Relaxed surfaces of Cs2NaSiSe (P-42m)

Miller indices refer to the conventional cell with roughly a = 7.0 Å, c = 14.9 Å. A slab's termination, or an adsorbate's site, needn't be the most stable one. Unless it was free, the lattice is the bulk crystal's, which may come from another functional.

A (001) slab (8 Cs, 4 Na, 4 Se and 4 Si atoms), relaxed in r2SCAN+rVV10 with the first 6 atoms held:
20
Lattice="7.0162 0 0 0 7.0162 0 0 0 28.4949" pbc="T T F"
Cs 5.671 1.345 12.283
Cs 1.345 5.671 12.283
Cs 1.874 1.874 14.734
Cs 5.142 5.142 14.734
Se 5.278 1.738 15.956
Se 1.738 5.278 15.956
Cs 1.348 1.348 8.213
Cs 5.668 5.668 8.213
Si 4.364 2.652 9.361
Si 2.652 4.364 9.361
Si 2.656 2.656 11.073
Si 4.361 4.361 11.073
Na 0 0 17.489
Na 3.508 0 17.519
Na 0 3.508 17.519
Na 3.508 3.508 17.56
Se 1.756 1.756 19.097
Se 5.26 5.26 19.097
Cs 5.273 1.743 20.303
Cs 1.743 5.273 20.303

A (100) slab (32 Cs, 16 Na, 16 Se and 16 Si atoms), relaxed in r2SCAN+rVV10 with the first 36 atoms held:
80
Lattice="14.0324 0 0 0 14.5656 0 0 0 30.4124" pbc="T T F"
Si 2.656 6.428 12.55
Si 9.672 6.428 12.55
Si 4.36 8.137 12.55
Si 11.377 8.137 12.55
Cs 1.874 2.786 13.332
Cs 8.89 2.786 13.332
Cs 5.142 11.78 13.332
Cs 12.158 11.78 13.332
Se 5.278 1.564 13.468
Se 12.294 1.564 13.468
Se 1.738 13.002 13.468
Se 8.754 13.002 13.468
Cs 5.671 5.236 13.861
Cs 12.688 5.236 13.861
Cs 1.345 9.329 13.861
Cs 8.361 9.329 13.861
Na 0 0 15.206
Na 3.508 0 15.206
Na 7.016 0 15.206
Na 10.524 0 15.206
Cs 1.345 5.236 16.551
Cs 8.361 5.236 16.551
Cs 5.671 9.329 16.551
Cs 12.688 9.329 16.551
Se 1.738 1.564 16.944
Se 8.754 1.564 16.944
Se 5.278 13.002 16.944
Se 12.294 13.002 16.944
Cs 5.142 2.786 17.08
Cs 12.158 2.786 17.08
Cs 1.874 11.78 17.08
Cs 8.89 11.78 17.08
Si 4.36 6.428 17.862
Si 11.377 6.428 17.862
Si 2.656 8.137 17.862
Si 9.672 8.137 17.862
Na 3.781 0.011 8.434
Na 13.844 0.035 8.46
Cs 8.861 12.562 9.428
Cs 8.192 5.283 9.523
Cs 12.782 9.358 9.526
Cs 1.099 5.253 9.614
Se 1.789 1.483 9.713
Cs 6.08 9.341 9.73
Se 8.666 1.657 10.044
Se 5.236 12.923 9.973
Se 12.398 12.935 9.972
Cs 11.864 2.878 10.115
Cs 5.217 2.873 10.187
Cs 1.95 11.586 10.224
Si 4.369 6.415 10.844
Si 11.367 6.436 10.836
Si 2.678 8.12 10.823
Si 9.684 8.173 10.852
Na 6.998 0.004 11.682
Na 10.519 0.001 11.676
Na 0.008 14.549 11.732
Na 3.516 14.529 11.734
Na 3.503 -0.001 18.736
Na 7.024 0.017 18.68
Na 10.533 0.036 18.678
Na 14.014 14.561 18.73
Si 2.668 6.393 19.56
Si 9.694 6.445 19.589
Si 4.351 8.13 19.577
Si 11.385 8.151 19.568
Cs 8.967 2.979 20.188
Cs 12.233 11.693 20.225
Cs 4.848 11.688 20.298
Se 5.382 1.63 20.44
Se 12.252 1.642 20.44
Se 1.65 12.909 20.368
Cs 13.096 5.225 20.682
Se 8.805 13.082 20.699
Cs 8.115 9.312 20.799
Cs 5.766 5.207 20.886
Cs 1.176 9.283 20.889
Cs 1.845 2.003 20.985
Na 6.828 14.531 21.952
Na 10.798 14.554 21.978

A (103) slab (24 Cs, 12 Na, 12 Se and 12 Si atoms), relaxed in r2SCAN+rVV10 with the first 27 atoms held:
60
Lattice="7.0162 0 0 0 25.5969 0 0 0 30.636" pbc="T T F"
Se 1.738 8.828 12.821
Na 0 11.173 13.1
Na 3.508 11.173 13.1
Se 1.738 13.518 13.379
Cs 1.874 5.162 13.872
Si 4.36 21.301 13.909
Cs 1.345 0.645 14.018
Cs 5.142 14.102 14.461
Cs 5.671 18.143 14.645
Se 5.278 5.969 14.8
Si 2.656 19.9 14.879
Na 0 8.288 15.096
Na 3.508 8.288 15.096
Si 2.656 22.274 15.314
Se 5.278 10.607 15.393
Cs 5.671 24.03 15.548
Cs 5.142 2.475 15.732
Cs 1.345 15.932 16.175
Cs 1.874 11.415 16.32
Si 4.36 20.872 16.284
Se 1.738 3.058 16.814
Na 0 5.404 17.093
Na 3.508 5.404 17.093
Se 1.738 7.749 17.371
Si 4.36 15.532 17.901
Cs 1.874 24.989 17.865
Cs 1.345 20.472 18.01
Cs 0.746 1.486 8.467
Si 4.247 1.289 9.854
Cs 1.749 10.734 9.887
Cs 5.228 23.536 10.693
Se 5.259 11.645 10.823
Si 2.546 25.59 10.954
Si 2.668 2.38 11.322
Na 6.849 14.035 11.294
Na 3.742 14.051 11.266
Cs 5.917 3.917 11.594
Se 5.353 16.322 11.631
Cs 5.233 8.148 11.825
Cs 1.997 17.339 12.118
Si 4.347 0.905 12.257
Cs 1.21 21.814 12.315
Cs 5.219 8.414 18.394
Cs 5.937 12.539 18.587
Si 2.657 14.109 18.84
Se 5.193 0.274 19.068
Na 3.44 2.581 19.119
Na 7.002 2.551 19.075
Si 2.636 16.507 19.263
Se 5.239 4.914 19.366
Cs 5.678 18.208 19.564
Cs 5.013 22.338 19.751
Si 4.283 15.106 20.309
Cs 1.72 5.686 20.386
Se 1.602 22.99 20.654
Na 0.14 25.324 21.056
Na 3.18 25.308 21.131
Se 1.697 2.145 21.424
Cs 0.849 14.93 21.754
Cs 5.226 2.99 22.291

A (101) slab (16 Cs, 8 Na, 8 Se and 8 Si atoms), relaxed in r2SCAN+rVV10 with the first 15 atoms held:
40
Lattice="7.0162 0 0 0 16.1673 0 0 0 29.6147" pbc="T T F"
Na 0 13.122 12.267
Na 3.508 13.122 12.267
Si 2.656 3.899 12.664
Cs 1.874 9.799 12.746
Se 5.278 10.959 13.154
Cs 5.671 2.256 13.327
Si 4.36 5.439 13.405
Se 1.738 13.777 14.511
Cs 1.345 5.944 15.104
Cs 5.142 14.819 15.164
Na 0 11.6 15.427
Na 3.508 11.6 15.427
Cs 5.142 8.381 15.69
Cs 1.345 1.089 15.751
Se 1.738 9.423 16.343
Se 1.593 0.759 8.452
Cs 4.982 1.772 8.7
Na 0.149 14.702 9.224
Na 3.18 14.7 9.161
Cs 1.14 4.126 9.418
Cs 5.184 11.332 9.603
Se 1.716 12.411 10.037
Si 4.358 4.598 11.126
Se 5.21 15.192 11.218
Cs 6.041 7.611 11.308
Cs 1.89 0.358 11.897
Si 2.696 6.188 11.852
Cs 5.513 4.599 17.524
Si 4.036 1.498 17.746
Se 5.289 12.253 17.706
Cs 1.881 13.555 18.084
Si 2.319 3.105 18.261
Na 3.756 9.921 18.45
Na 6.888 9.941 18.429
Si 2.19 0.855 19.152
Se 5.399 7.741 19.201
Cs 2.041 6.643 19.459
Cs 5.532 15.367 19.848
Si 3.838 2.413 19.988
Cs 0.279 3.014 21.178

A (101) slab (32 Cs, 16 Na, 16 Se and 16 Si atoms), relaxed in r2SCAN+rVV10 with the first 28 atoms held:
80
Lattice="14.0324 0 0 0 16.1673 0 0 0 29.0222" pbc="T T F"
Se 5.278 10.959 12.238
Se 12.294 10.959 12.238
Cs 5.671 2.256 12.411
Cs 12.688 2.256 12.411
Si 4.36 5.439 12.489
Si 11.377 5.439 12.489
Se 1.738 13.777 13.595
Se 8.754 13.777 13.595
Cs 1.345 5.944 14.188
Cs 8.361 5.944 14.188
Cs 5.142 14.819 14.248
Cs 12.158 14.819 14.248
Na 0 11.6 14.511
Na 3.508 11.6 14.511
Na 7.016 11.6 14.511
Na 10.524 11.6 14.511
Cs 1.345 1.089 14.835
Cs 8.361 1.089 14.835
Cs 5.142 8.381 14.774
Cs 12.158 8.381 14.774
Se 1.738 9.423 15.427
Se 8.754 9.423 15.427
Si 4.36 1.594 16.533
Si 11.377 1.594 16.533
Cs 5.671 4.776 16.611
Cs 12.688 4.776 16.611
Se 5.278 12.241 16.784
Se 12.294 12.241 16.784
Na 13.909 14.732 8.433
Na 3.86 14.787 8.408
Cs 12.022 11.547 8.659
Cs 5.562 11.572 8.667
Cs 7.755 4.117 8.896
Cs 0.723 4.207 8.873
Se 1.879 12.934 8.918
Se 8.82 12.395 9.235
Cs 8.956 16.001 10.043
Si 4.256 4.624 10.173
Si 11.267 4.619 10.181
Cs 5.939 7.712 10.42
Cs 12.897 7.733 10.434
Se 5.348 15.327 10.581
Se 12.428 15.327 10.585
Si 2.65 6.225 10.978
Si 9.642 6.197 10.989
Cs 1.983 0.27 11.116
Na 0.065 13.143 11.388
Na 3.551 13.167 11.384
Na 7.087 13.158 11.4
Na 10.545 13.175 11.408
Cs 1.939 9.807 11.747
Si 2.622 3.935 11.783
Si 9.65 3.899 11.795
Cs 8.941 9.804 11.752
Si 2.634 3.134 17.227
Si 9.638 3.098 17.24
Cs 1.925 13.396 17.27
Cs 8.955 13.393 17.275
Na 0.071 10.042 17.622
Na 3.529 10.025 17.615
Na 10.568 10.033 17.638
Na 7.081 10.057 17.635
Cs 8.999 6.763 17.906
Si 2.626 0.836 18.033
Si 9.666 0.808 18.044
Se 5.411 7.874 18.437
Se 12.364 7.873 18.441
Cs 5.88 15.467 18.588
Cs 12.955 15.488 18.602
Si 4.251 2.414 18.841
Si 11.272 2.409 18.849
Cs 1.94 7.199 18.979
Se 1.804 10.805 19.788
Cs 7.739 2.825 20.149
Cs 0.739 2.916 20.126
Se 8.895 10.266 20.104
Cs 12.579 11.629 20.355
Cs 5.006 11.653 20.363
Na 10.876 8.414 20.614
Na 6.893 8.468 20.589

A (001) slab (8 Cs, 4 Na, 4 Se and 4 Si atoms), relaxed in r2SCAN+rVV10:
20
Lattice="7.0162 0 0 0 7.0162 0 0 0 29.2363" pbc="T T F"
Si 2.754 2.754 8.372
Si 4.262 4.262 8.372
Cs 5.74 1.276 9.238
Cs 1.276 5.74 9.238
Cs 1.874 1.874 11.885
Cs 5.142 5.142 11.885
Se 5.286 1.731 13.038
Se 1.731 5.286 13.038
Na 0 0 14.618
Na 3.508 0 14.618
Na 0 3.508 14.618
Na 3.508 3.508 14.618
Se 1.731 1.731 16.199
Se 5.286 5.286 16.199
Cs 5.142 1.874 17.352
Cs 1.874 5.142 17.352
Cs 1.276 1.276 19.998
Cs 5.74 5.74 19.998
Si 4.262 2.754 20.865
Si 2.754 4.262 20.865

A (001) slab (16 Cs, 8 Na, 8 Se and 8 Si atoms), relaxed in r2SCAN+rVV10 with the first 22 atoms held:
40
Lattice="7.0162 0 0 0 7.0162 0 0 0 43.0604" pbc="T T F"
Cs 1.874 1.874 14.734
Cs 5.142 5.142 14.734
Se 5.278 1.738 15.956
Se 1.738 5.278 15.956
Na 0 0 17.519
Na 3.508 0 17.519
Na 0 3.508 17.519
Na 3.508 3.508 17.519
Se 1.738 1.738 19.083
Se 5.278 5.278 19.083
Cs 5.142 1.874 20.305
Cs 1.874 5.142 20.305
Cs 1.345 1.345 22.756
Cs 5.671 5.671 22.756
Si 4.36 2.656 23.947
Si 2.656 4.36 23.947
Si 2.656 2.656 25.657
Si 4.36 4.36 25.657
Cs 5.671 1.345 26.848
Cs 1.345 5.671 26.848
Cs 1.874 1.874 29.299
Cs 5.142 5.142 29.299
Cs 1.35 1.35 8.218
Cs 5.667 5.667 8.218
Si 4.363 2.653 9.375
Si 2.653 4.363 9.375
Si 2.655 2.655 11.086
Si 4.361 4.361 11.086
Cs 5.669 1.348 12.29
Cs 1.348 5.669 12.29
Se 5.28 1.736 30.517
Se 1.736 5.28 30.517
Na 0 0 32.051
Na 3.508 0 32.081
Na 0 3.508 32.081
Na 3.508 3.508 32.12
Se 1.756 1.756 33.656
Se 5.261 5.261 33.656
Cs 5.272 1.744 34.869
Cs 1.744 5.272 34.869
